Relaxed structures: BiClTe on PtSe2

In the stack, the two sheets are strained by up to about 3% to share a cell.

The stack (Bi3Cl3Pt4Se8Te3), relaxed in r2SCAN+rVV10:
21
Lattice="7.3678 0 0 -3.6839 6.3807 0 0 0 23.5669" pbc="T T F"
Se -0.002 2.126 6.997
Se 3.685 2.127 6.997
Se -1.841 5.321 6.996
Se 1.843 5.315 6.996
Pt -1.842 3.193 8.325
Pt 1.841 3.189 8.326
Pt -3.684 6.38 8.326
Pt 0.001 6.38 8.326
Se 5.528 1.074 9.646
Se 1.845 1.056 9.652
Se 0.003 4.253 9.662
Se 3.676 4.251 9.656
Te 5.218 0.16 13.184
Te 1.535 2.306 13.178
Te -2.14 4.424 13.174
Bi 0.311 0.169 14.948
Bi 3.993 2.297 14.946
Bi 0.31 4.424 14.948
Cl 2.763 0.175 16.566
Cl -0.92 2.294 16.565
Cl 2.771 4.423 16.565
